Relaxed structures from a DFT study of these cases:
- MoO2Cl2 adsorbed on a full inhibitor layer of CF3C2H4SH (bound by CF3C2H4SH + OH* → C3H4SF3* + H2O; 2.7 per nm²) on amorphous Al2O3 with 7.2 OH per nm²
- the reaction O-H* + MoO2Cl2 → O-MoO2Cl* + HCl at a full inhibitor layer of CF3C2H4SH (bound by CF3C2H4SH + OH* → C3H4SF3* + H2O; 2.7 per nm²) on amorphous Al2O3 with 7.2 OH per nm²
- the reaction [C3H4F3S]* + MoO2Cl2 → Cl* + [C3H4F3S]MoO2Cl at a full inhibitor layer of CF3C2H4SH (bound by CF3C2H4SH + OH* → C3H4SF3* + H2O; 2.7 per nm²) on amorphous Al2O3 with 7.2 OH per nm²
- MoO2Cl2 adsorbed on a full inhibitor layer of CF3C2H4SH (bound by CF3C2H4SH + OH* → C3H4SF3* + H2O; 2.7 per nm²), less one molecule per cell, on amorphous Al2O3 with 7.2 OH per nm²
- the reaction [C3H4F3S]* + MoO2Cl2 → Cl* + [C3H4F3S]MoO2Cl at a full inhibitor layer of CF3C2H4SH (bound by CF3C2H4SH + OH* → C3H4SF3* + H2O; 2.7 per nm²), less one molecule per cell, on amorphous Al2O3 with 7.2 OH per nm²
- the reaction O-H* + MoO2Cl2 → O-MoO2Cl* + HCl at a full inhibitor layer of CF3C2H4SH (bound by CF3C2H4SH + OH* → C3H4SF3* + H2O; 2.7 per nm²), less one molecule per cell, on amorphous Al2O3 with 7.2 OH per nm²

They can include metastable forms and reference structures, such as a clean host or a free molecule. Learned potentials proposed many of the starting structures, and made any amorphous part.

A slab (Al36C6Cl2F6H20MoO61S2), relaxed in r2SCAN+rVV10 with the first 52 atoms held:
134
Lattice="10.3634 0 0 -0.0736 10.699 0 0 0 27.5" pbc="T T F"
H 0.559 4.656 6
H 9.607 0.713 6.199
H 5.632 10.403 6.731
O 0.467 5.129 6.829
O 9.748 10.666 6.761
H 9.216 6.821 7.071
O 5.081 10.394 7.52
H 5.85 3.325 7.611
H 1.074 0.032 7.696
O 8.667 6.339 7.703
O 9.895 2.857 7.856
O 7.309 9.059 7.923
O 7.394 1.112 8.008
O 5.21 2.731 8.013
O 2.407 3.369 8.13
Al 9.449 4.684 8.081
Al 1.776 5.05 8.104
O 2.843 6.349 8.106
Al 8.641 10.293 8.097
O 1.708 0.529 8.281
Al 1.059 2.227 8.485
Al 5.694 1.061 8.626
O 7.882 4.029 8.639
O 9.609 8.793 8.656
Al 8.473 2.212 8.85
Al 5.698 9.097 8.78
Al 8.071 7.672 8.858
O 3.776 9.044 9.201
Al 3.864 3.176 9.336
O 0.419 4.942 9.326
O 9.387 0.712 9.424
Al 3.141 7.388 9.432
O 4.031 1.361 9.509
O 6.329 7.542 9.528
Al 2.936 10.63 9.5
O 5.972 10.427 9.972
Al 6.879 4.149 10.114
O 0.801 2.328 10.245
O 5.134 4.168 10.174
Al 10.305 8.272 10.16
O 1.593 7.613 10.329
O 9.011 7.104 10.36
O 7.605 2.534 10.503
O 2.728 4.054 10.619
Al 0.226 0.58 10.739
O 4.096 6.629 10.674
Al 0.954 4.024 10.781
O 1.936 10.629 10.955
O 7.274 5.504 11.122
Al 5.875 6.843 11.183
O 9.971 9.604 11.252
Al 4.009 4.947 11.604
Al 5.884 10.123 11.642
Al 8.888 5.93 11.715
O 10.066 4.556 11.962
Al 8.024 1.811 12.095
Al 1.993 7.286 12.075
O 9.742 1.295 12.23
O 6.368 8.449 12.19
O 4.386 10.543 12.504
O 6.883 0.552 12.58
O 2.474 5.662 12.556
O 5.24 5.966 12.607
O 0.287 7.447 12.68
Al 2.548 10.405 12.68
O 4.502 3.594 12.795
Al 10.099 9.155 12.903
O 2.753 8.537 13.06
O 2.287 1.46 13.238
O 7.636 3.097 13.215
O 8.618 5.927 13.532
O 0.908 10.226 13.544
Al 0.408 1.214 13.76
Al 3.503 2.538 13.775
Al 6.017 3.338 13.802
Al 9.676 4.36 13.842
Al 7.079 8.507 13.864
Al 5.358 0.225 14.046
O 8.825 8.625 13.954
Al 2.253 5.423 14.285
Al 5.159 6.145 14.302
O 0.154 2.879 14.392
Al 9.957 7.054 14.445
O 5.055 1.906 14.482
O 0.554 5.517 14.558
O 2.592 3.74 14.746
O 3.517 6.569 14.849
O 6.497 7.156 14.803
O 6.614 9.975 14.784
H 1.67 3.356 14.877
O 6.034 4.719 14.919
Al 2.856 8.347 14.923
O 3.888 9.965 14.918
O 9.437 0.8 15
Al 7.634 5.656 15.201
O 1.023 8.024 15.207
O 8.637 4.175 15.407
Al 9.159 2.494 15.688
Al 8.007 10.631 15.707
O 8.901 6.793 15.937
H 3.835 10.164 15.875
O 2.035 1.265 16.131
O 7.57 1.604 16.24
H 0.961 7.943 16.173
H 8.609 7.624 16.371
H 6.84 1.89 16.799
H 5.357 8.026 16.937
O 8.33 9.389 16.868
H 4.178 5.763 17.04
S 2.993 8.497 17.275
F 6.854 5.917 17.393
H 0.548 4.776 17.549
Mo 2.402 1.856 17.691
O 2.641 3.526 17.66
C 4.624 7.786 17.711
H 8.818 9.559 17.675
S 10.192 2.489 17.788
Cl 4.625 1.148 17.911
H 9.191 4.644 17.909
C 4.537 6.278 17.931
C 10.178 4.273 18.181
C 5.84 5.645 18.319
F 5.77 4.309 18.38
H 4.945 8.283 18.627
H 3.828 6.047 18.73
F 1.064 6.637 19.313
F 6.32 6.086 19.482
F 9.287 6.567 19.639
Cl 1.845 0.829 19.677
C 0.096 4.507 19.655
H 1.073 4.114 19.944
C 0.093 5.978 19.976
H 9.703 4.027 20.279
F 0.285 6.198 21.287

A slab (Al36C6F6H20O59S2), relaxed in r2SCAN+rVV10 with the first 52 atoms held:
129
Lattice="10.3634 0 0 -0.0736 10.699 0 0 0 27.5" pbc="T T F"
H 0.559 4.656 6
H 9.607 0.713 6.199
H 5.632 10.403 6.731
O 0.467 5.129 6.829
O 9.748 10.666 6.761
H 9.216 6.821 7.071
O 5.081 10.394 7.52
H 5.85 3.325 7.611
H 1.074 0.032 7.696
O 8.667 6.339 7.703
O 9.895 2.857 7.856
O 7.309 9.059 7.923
O 7.394 1.112 8.008
O 5.21 2.731 8.013
O 2.407 3.369 8.13
Al 9.449 4.684 8.081
Al 1.776 5.05 8.104
O 2.843 6.349 8.106
Al 8.641 10.293 8.097
O 1.708 0.529 8.281
Al 1.059 2.227 8.485
Al 5.694 1.061 8.626
O 7.882 4.029 8.639
O 9.609 8.793 8.656
Al 8.473 2.212 8.85
Al 5.698 9.097 8.78
Al 8.071 7.672 8.858
O 3.776 9.044 9.201
Al 3.864 3.176 9.336
O 0.419 4.942 9.326
O 9.387 0.712 9.424
Al 3.141 7.388 9.432
O 4.031 1.361 9.509
O 6.329 7.542 9.528
Al 2.936 10.63 9.5
O 5.972 10.427 9.972
Al 6.879 4.149 10.114
O 0.801 2.328 10.245
O 5.134 4.168 10.174
Al 10.305 8.272 10.16
O 1.593 7.613 10.329
O 9.011 7.104 10.36
O 7.605 2.534 10.503
O 2.728 4.054 10.619
Al 0.226 0.58 10.739
O 4.096 6.629 10.674
Al 0.954 4.024 10.781
O 1.936 10.629 10.955
O 7.274 5.504 11.122
Al 5.875 6.843 11.183
O 9.971 9.604 11.252
Al 4.009 4.947 11.604
Al 5.88 10.122 11.643
Al 8.885 5.927 11.712
O 10.065 4.559 11.952
Al 8.012 1.816 12.095
Al 1.999 7.282 12.079
O 9.729 1.298 12.21
O 6.368 8.454 12.2
O 4.383 10.545 12.509
O 6.87 0.558 12.586
O 2.48 5.654 12.561
O 5.242 5.966 12.604
O 0.298 7.452 12.687
Al 2.548 10.4 12.69
O 4.492 3.6 12.815
Al 10.097 9.152 12.899
O 2.758 8.532 13.07
O 7.625 3.115 13.192
O 2.301 1.44 13.315
O 8.623 5.929 13.525
O 0.897 10.232 13.537
Al 0.376 1.221 13.732
Al 3.51 2.547 13.809
Al 6.022 3.341 13.811
Al 9.676 4.353 13.832
Al 7.085 8.517 13.878
Al 5.372 0.232 14.043
O 8.831 8.623 13.954
O 0.189 2.89 14.345
Al 2.26 5.4 14.29
Al 5.17 6.146 14.299
Al 9.97 7.055 14.445
O 5.065 1.908 14.502
O 0.561 5.518 14.545
O 2.592 3.724 14.816
O 6.5 7.159 14.806
O 6.629 9.993 14.801
H 1.65 3.346 14.896
O 6.042 4.723 14.923
O 3.525 6.552 14.854
Al 2.878 8.33 14.931
O 3.895 9.969 14.923
O 9.431 0.826 14.971
Al 7.651 5.646 15.193
O 1.052 8.017 15.238
O 8.657 4.168 15.392
Al 8.033 10.655 15.722
Al 9.253 2.516 15.771
O 8.905 6.79 15.922
H 3.879 10.09 15.898
H 0.978 7.925 16.202
O 7.635 1.609 16.326
H 8.625 7.62 16.366
H 0.441 4.814 16.915
H 5.46 7.931 16.929
O 8.363 9.39 16.86
H 4.21 5.719 16.992
H 7.074 1.885 17.053
S 3.123 8.509 17.297
F 6.899 5.839 17.399
S 0.191 2.489 17.597
H 8.943 9.54 17.609
C 4.721 7.711 17.7
C 0.576 4.265 17.848
C 4.577 6.203 17.897
H 1.627 4.318 18.136
F 5.77 4.188 18.259
C 5.862 5.527 18.277
F 0.055 7.144 18.309
H 9.026 4.925 18.608
H 5.068 8.172 18.625
H 3.86 5.988 18.693
C 10.065 4.871 18.938
C 0.125 6.259 19.335
F 6.319 5.889 19.477
H 10.099 4.26 19.841
F 1.398 6.293 19.785
F 9.711 6.753 20.316

A slab (Al36C6Cl2F6H20MoO61S2), relaxed in r2SCAN+rVV10 with the first 52 atoms held:
134
Lattice="10.3634 0 0 -0.0736 10.699 0 0 0 27.5" pbc="T T F"
H 0.559 4.656 6
H 9.607 0.713 6.199
H 5.632 10.403 6.731
O 0.467 5.129 6.829
O 9.748 10.666 6.761
H 9.216 6.821 7.071
O 5.081 10.394 7.52
H 5.85 3.325 7.611
H 1.074 0.032 7.696
O 8.667 6.339 7.703
O 9.895 2.857 7.856
O 7.309 9.059 7.923
O 7.394 1.112 8.008
O 5.21 2.731 8.013
O 2.407 3.369 8.13
Al 9.449 4.684 8.081
Al 1.776 5.05 8.104
O 2.843 6.349 8.106
Al 8.641 10.293 8.097
O 1.708 0.529 8.281
Al 1.059 2.227 8.485
Al 5.694 1.061 8.626
O 7.882 4.029 8.639
O 9.609 8.793 8.656
Al 8.473 2.212 8.85
Al 5.698 9.097 8.78
Al 8.071 7.672 8.858
O 3.776 9.044 9.201
Al 3.864 3.176 9.336
O 0.419 4.942 9.326
O 9.387 0.712 9.424
Al 3.141 7.388 9.432
O 4.031 1.361 9.509
O 6.329 7.542 9.528
Al 2.936 10.63 9.5
O 5.972 10.427 9.972
Al 6.879 4.149 10.114
O 0.801 2.328 10.245
O 5.134 4.168 10.174
Al 10.305 8.272 10.16
O 1.593 7.613 10.329
O 9.011 7.104 10.36
O 7.605 2.534 10.503
O 2.728 4.054 10.619
Al 0.226 0.58 10.739
O 4.096 6.629 10.674
Al 0.954 4.024 10.781
O 1.936 10.629 10.955
O 7.274 5.504 11.122
Al 5.875 6.843 11.183
O 9.971 9.604 11.252
Al 4.009 4.947 11.604
Al 5.896 10.084 11.63
Al 8.88 5.95 11.71
O 10.061 4.598 11.94
Al 8.051 1.874 12.087
Al 1.976 7.28 12.063
O 9.737 1.311 12.198
O 6.397 8.452 12.207
O 6.953 0.537 12.537
O 2.459 5.658 12.546
O 5.261 5.954 12.604
O 4.475 10.543 12.626
O 0.279 7.47 12.664
Al 2.595 10.45 12.729
Al 10.133 9.185 12.902
O 4.331 3.662 12.99
O 2.759 8.538 13.012
O 7.531 3.155 13.134
O 2.343 1.509 13.284
O 8.617 5.985 13.521
O 0.923 10.287 13.518
Al 0.444 1.299 13.691
Al 5.96 3.469 13.777
Al 9.72 4.435 13.82
Al 5.7 0.452 13.886
Al 7.104 8.564 13.896
O 8.846 8.685 13.961
Al 3.478 2.497 14.177
O 0.152 2.95 14.233
Al 2.265 5.372 14.27
Al 5.154 6.196 14.296
Al 9.951 7.101 14.436
O 5.233 1.975 14.512
O 0.582 5.601 14.544
O 3.496 6.593 14.818
O 6.479 7.226 14.81
O 6.68 10.073 14.842
O 6.042 4.799 14.946
Al 2.779 8.271 14.854
O 9.531 0.884 14.991
O 2.72 3.884 15.088
O 3.505 9.892 15.083
Al 7.644 5.682 15.193
O 0.965 8.134 15.175
O 8.666 4.219 15.355
Al 8.199 0.046 15.743
Al 9.359 2.608 15.722
O 3.062 1.538 15.84
H 2.066 3.555 15.761
H 0.695 8.797 15.828
O 8.898 6.824 15.91
O 7.784 1.68 16.393
H 8.668 7.609 16.436
Mo 2.946 0.014 16.693
H 5.357 7.926 16.878
O 8.58 9.513 16.905
O 1.214 10.443 16.937
H 7.137 1.978 17.036
H 4.297 5.629 17.048
H -0.018 5.219 17.052
H 9.424 9.698 17.339
S 0.511 2.872 17.404
F 6.977 5.898 17.378
S 2.994 8.228 17.391
C 4.699 7.669 17.71
C 0.375 4.637 17.883
C 4.657 6.156 17.933
H 1.394 4.975 18.086
F 5.956 4.222 18.318
C 5.984 5.562 18.3
H 7.74 9.521 18.405
Cl 4.219 0.5 18.504
H 5.062 8.185 18.6
H 3.977 5.914 18.754
F 9.567 7.158 18.757
H 8.833 4.613 18.914
C 9.882 4.827 19.125
F 6.453 5.983 19.469
Cl 7.217 9.678 19.606
C 9.968 6.232 19.663
H 10.201 4.158 19.927
F 0.868 6.56 20.008
F 9.204 6.395 20.755

A slab (Al36C6ClF6H19MoO61S2), relaxed in r2SCAN+rVV10 with the first 52 atoms held:
132
Lattice="10.3634 0 0 -0.0736 10.699 0 0 0 27.5" pbc="T T F"
H 0.559 4.656 6
H 9.607 0.713 6.199
H 5.632 10.403 6.731
O 0.467 5.129 6.829
O 9.748 10.666 6.761
H 9.216 6.821 7.071
O 5.081 10.394 7.52
H 5.85 3.325 7.611
H 1.074 0.032 7.696
O 8.667 6.339 7.703
O 9.895 2.857 7.856
O 7.309 9.059 7.923
O 7.394 1.112 8.008
O 5.21 2.731 8.013
O 2.407 3.369 8.13
Al 9.449 4.684 8.081
Al 1.776 5.05 8.104
O 2.843 6.349 8.106
Al 8.641 10.293 8.097
O 1.708 0.529 8.281
Al 1.059 2.227 8.485
Al 5.694 1.061 8.626
O 7.882 4.029 8.639
O 9.609 8.793 8.656
Al 8.473 2.212 8.85
Al 5.698 9.097 8.78
Al 8.071 7.672 8.858
O 3.776 9.044 9.201
Al 3.864 3.176 9.336
O 0.419 4.942 9.326
O 9.387 0.712 9.424
Al 3.141 7.388 9.432
O 4.031 1.361 9.509
O 6.329 7.542 9.528
Al 2.936 10.63 9.5
O 5.972 10.427 9.972
Al 6.879 4.149 10.114
O 0.801 2.328 10.245
O 5.134 4.168 10.174
Al 10.305 8.272 10.16
O 1.593 7.613 10.329
O 9.011 7.104 10.36
O 7.605 2.534 10.503
O 2.728 4.054 10.619
Al 0.226 0.58 10.739
O 4.096 6.629 10.674
Al 0.954 4.024 10.781
O 1.936 10.629 10.955
O 7.274 5.504 11.122
Al 5.875 6.843 11.183
O 9.971 9.604 11.252
Al 4.009 4.947 11.604
Al 5.895 10.082 11.628
Al 8.88 5.948 11.71
O 10.061 4.595 11.94
Al 8.06 1.879 12.084
Al 1.975 7.28 12.064
O 9.742 1.308 12.204
O 6.395 8.45 12.203
O 6.956 0.547 12.516
O 2.458 5.658 12.548
O 5.259 5.952 12.604
O 4.478 10.549 12.629
O 0.282 7.469 12.672
Al 2.596 10.449 12.733
Al 10.128 9.183 12.902
O 4.336 3.659 12.985
O 2.757 8.536 13.016
O 7.545 3.163 13.132
O 2.349 1.501 13.314
O 8.612 5.978 13.52
O 0.923 10.28 13.516
Al 0.442 1.287 13.707
Al 5.969 3.48 13.766
Al 9.706 4.425 13.823
Al 5.722 0.469 13.869
Al 7.097 8.565 13.896
O 8.841 8.678 13.956
Al 3.493 2.501 14.184
O 0.138 2.94 14.24
Al 2.255 5.373 14.27
Al 5.146 6.201 14.296
Al 9.944 7.097 14.442
O 5.254 1.986 14.509
O 0.572 5.593 14.548
O 3.486 6.596 14.823
O 6.47 7.228 14.811
O 6.683 10.081 14.817
O 6.037 4.803 14.945
Al 2.763 8.272 14.859
O 9.542 0.863 15.016
O 2.719 3.885 15.084
O 3.489 9.891 15.083
Al 7.642 5.685 15.193
O 0.958 8.131 15.2
O 8.654 4.212 15.363
Al 9.352 2.595 15.729
Al 8.205 0.009 15.763
H 2.068 3.557 15.761
O 3.12 1.556 15.869
O 8.883 6.831 15.912
H 0.668 8.745 15.892
O 7.8 1.654 16.417
H 8.632 7.652 16.388
Mo 3.025 0.021 16.706
O 8.466 9.398 16.847
H 5.391 7.895 16.887
H 7.077 1.983 16.955
H 4.298 5.615 17.01
O 1.309 10.494 17.03
H 10.253 5.22 17.078
S 0.512 2.892 17.408
F 6.985 5.849 17.391
S 3.033 8.23 17.419
C 4.729 7.632 17.714
H 8.968 9.547 17.651
C 0.326 4.65 17.895
C 4.66 6.117 17.91
H 1.334 5.029 18.076
F 5.93 4.152 18.252
C 5.974 5.493 18.275
Cl 4.442 0.47 18.448
H 5.101 8.124 18.614
H 3.968 5.87 18.718
F 9.393 7.107 18.815
H 8.815 4.521 18.973
C 9.855 4.796 19.159
F 6.423 5.868 19.473
C 9.87 6.2 19.701
H 10.231 4.145 19.951
F 0.754 6.602 20.025
F 9.119 6.313 20.813

A slab (Al36C6F6H20O59S2), relaxed in r2SCAN+rVV10 with the first 52 atoms held:
129
Lattice="10.3634 0 0 -0.0736 10.699 0 0 0 27.5" pbc="T T F"
H 0.559 4.656 6
H 9.607 0.713 6.199
H 5.632 10.403 6.731
O 0.467 5.129 6.829
O 9.748 10.666 6.761
H 9.216 6.821 7.071
O 5.081 10.394 7.52
H 5.85 3.325 7.611
H 1.074 0.032 7.696
O 8.667 6.339 7.703
O 9.895 2.857 7.856
O 7.309 9.059 7.923
O 7.394 1.112 8.008
O 5.21 2.731 8.013
O 2.407 3.369 8.13
Al 9.449 4.684 8.081
Al 1.776 5.05 8.104
O 2.843 6.349 8.106
Al 8.641 10.293 8.097
O 1.708 0.529 8.281
Al 1.059 2.227 8.485
Al 5.694 1.061 8.626
O 7.882 4.029 8.639
O 9.609 8.793 8.656
Al 8.473 2.212 8.85
Al 5.698 9.097 8.78
Al 8.071 7.672 8.858
O 3.776 9.044 9.201
Al 3.864 3.176 9.336
O 0.419 4.942 9.326
O 9.387 0.712 9.424
Al 3.141 7.388 9.432
O 4.031 1.361 9.509
O 6.329 7.542 9.528
Al 2.936 10.63 9.5
O 5.972 10.427 9.972
Al 6.879 4.149 10.114
O 0.801 2.328 10.245
O 5.134 4.168 10.174
Al 10.305 8.272 10.16
O 1.593 7.613 10.329
O 9.011 7.104 10.36
O 7.605 2.534 10.503
O 2.728 4.054 10.619
Al 0.226 0.58 10.739
O 4.096 6.629 10.674
Al 0.954 4.024 10.781
O 1.936 10.629 10.955
O 7.274 5.504 11.122
Al 5.875 6.843 11.183
O 9.971 9.604 11.252
Al 4.009 4.947 11.604
Al 5.879 10.119 11.641
Al 8.882 5.935 11.707
O 10.075 4.592 11.94
Al 8.005 1.819 12.097
Al 2.013 7.281 12.086
O 9.712 1.272 12.202
O 6.377 8.461 12.208
O 4.393 10.564 12.509
O 6.871 0.549 12.593
O 2.488 5.646 12.584
O 5.25 5.963 12.604
O 0.323 7.468 12.701
Al 2.566 10.412 12.687
O 4.443 3.622 12.858
Al 10.116 9.166 12.897
O 2.783 8.538 13.065
O 7.571 3.115 13.171
O 2.316 1.457 13.346
O 8.646 5.959 13.519
O 0.923 10.244 13.514
Al 0.4 1.237 13.704
Al 5.998 3.371 13.814
Al 9.722 4.402 13.818
Al 3.501 2.562 13.886
Al 7.11 8.553 13.887
Al 5.416 0.256 14.032
O 8.855 8.647 13.963
O 0.126 2.897 14.218
Al 2.285 5.394 14.319
Al 5.183 6.169 14.298
O 5.08 1.92 14.524
Al 10.002 7.084 14.452
O 0.592 5.543 14.574
O 6.52 7.184 14.797
O 6.681 10.038 14.825
O 6.055 4.75 14.929
O 3.542 6.576 14.857
Al 2.906 8.344 14.924
O 3.952 9.961 14.922
O 9.538 0.817 15.02
O 2.744 3.783 14.99
Al 7.672 5.668 15.173
O 1.075 8.059 15.242
O 8.671 4.192 15.363
H 2.059 3.47 15.648
Al 9.341 2.556 15.692
Al 8.103 10.68 15.747
O 8.927 6.813 15.92
H 3.95 10.074 15.898
H 0.985 8.005 16.207
O 7.78 1.653 16.376
H 8.642 7.64 16.366
H 7.095 2.003 16.947
H 5.504 7.962 16.891
O 8.396 9.401 16.881
H 4.291 5.734 17.049
S 0.546 2.824 17.331
H 9.845 5 17.285
S 3.164 8.514 17.3
F 6.98 5.862 17.404
H 8.975 9.535 17.634
C 4.787 7.754 17.687
C 4.67 6.252 17.931
H 1.816 5.456 17.996
C 10.297 4.393 18.066
C 5.966 5.597 18.313
F 5.869 4.257 18.362
F 0.07 7.307 18.479
H 5.149 8.246 18.59
C 1.062 5.162 18.731
H 9.534 4.142 18.804
H 3.977 6.056 18.752
C 0.574 6.428 19.383
H 1.552 4.565 19.503
F 6.441 6.013 19.488
F 1.562 7.062 20.039
F 9.954 6.199 20.276

A slab (Al36C3ClF3H16O59S), relaxed in r2SCAN+rVV10 with the first 52 atoms held:
119
Lattice="10.3634 0 0 -0.0736 10.699 0 0 0 27.5" pbc="T T F"
H 0.559 4.656 6
H 9.607 0.713 6.199
H 5.632 10.403 6.731
O 0.467 5.129 6.829
O 9.748 10.666 6.761
H 9.216 6.821 7.071
O 5.081 10.394 7.52
H 5.85 3.325 7.611
H 1.074 0.032 7.696
O 8.667 6.339 7.703
O 9.895 2.857 7.856
O 7.309 9.059 7.923
O 7.394 1.112 8.008
O 5.21 2.731 8.013
O 2.407 3.369 8.13
Al 9.449 4.684 8.081
Al 1.776 5.05 8.104
O 2.843 6.349 8.106
Al 8.641 10.293 8.097
O 1.708 0.529 8.281
Al 1.059 2.227 8.485
Al 5.694 1.061 8.626
O 7.882 4.029 8.639
O 9.609 8.793 8.656
Al 8.473 2.212 8.85
Al 5.698 9.097 8.78
Al 8.071 7.672 8.858
O 3.776 9.044 9.201
Al 3.864 3.176 9.336
O 0.419 4.942 9.326
O 9.387 0.712 9.424
Al 3.141 7.388 9.432
O 4.031 1.361 9.509
O 6.329 7.542 9.528
Al 2.936 10.63 9.5
O 5.972 10.427 9.972
Al 6.879 4.149 10.114
O 0.801 2.328 10.245
O 5.134 4.168 10.174
Al 10.305 8.272 10.16
O 1.593 7.613 10.329
O 9.011 7.104 10.36
O 7.605 2.534 10.503
O 2.728 4.054 10.619
Al 0.226 0.58 10.739
O 4.096 6.629 10.674
Al 0.954 4.024 10.781
O 1.936 10.629 10.955
O 7.274 5.504 11.122
Al 5.875 6.843 11.183
O 9.971 9.604 11.252
Al 4.009 4.947 11.604
Al 5.879 10.117 11.64
Al 8.886 5.935 11.698
O 10.076 4.593 11.936
Al 8.002 1.821 12.097
Al 2.01 7.277 12.087
O 9.71 1.274 12.198
O 6.381 8.464 12.21
O 4.393 10.563 12.509
O 6.867 0.551 12.591
O 2.485 5.643 12.586
O 5.245 5.97 12.616
O 0.319 7.461 12.698
Al 2.567 10.414 12.679
O 4.444 3.62 12.856
Al 10.118 9.158 12.898
O 2.779 8.543 13.057
O 7.561 3.118 13.165
O 2.322 1.454 13.341
O 8.651 5.959 13.505
O 0.923 10.246 13.504
Al 0.406 1.239 13.694
Al 5.993 3.373 13.815
Al 9.74 4.402 13.807
Al 3.499 2.564 13.885
Al 7.107 8.557 13.894
Al 5.427 0.26 14.024
O 8.856 8.639 13.968
O 0.14 2.9 14.202
Al 2.285 5.395 14.326
Al 5.166 6.18 14.32
O 5.078 1.919 14.526
Al 9.996 7.086 14.469
O 0.589 5.548 14.577
O 6.522 7.181 14.793
O 6.695 10.05 14.825
O 6.059 4.755 14.935
O 3.522 6.592 14.86
Al 2.889 8.353 14.913
O 3.967 9.944 14.922
O 9.55 0.825 15.011
O 2.747 3.784 14.985
Al 7.677 5.661 15.092
O 1.054 8.072 15.223
O 8.675 4.188 15.344
Al 9.363 2.561 15.687
H 2.073 3.467 15.663
Al 8.125 10.677 15.745
O 8.884 6.784 15.932
H 4.015 10.067 15.887
H 0.946 8.185 16.18
O 7.816 1.646 16.397
H 8.604 7.622 16.365
O 8.456 9.39 16.855
H 7.133 1.976 16.98
H 10.039 5.071 17.17
Cl 3.139 8.496 17.178
S 0.612 2.84 17.291
H 9.003 9.526 17.63
C 0.078 4.46 17.975
H 2.018 5.447 17.955
F 0.241 7.334 18.356
H 9.646 4.268 18.696
C 1.223 5.189 18.66
C 0.751 6.477 19.283
H 1.663 4.587 19.457
F 1.737 7.125 19.916
F 10.129 6.274 20.183
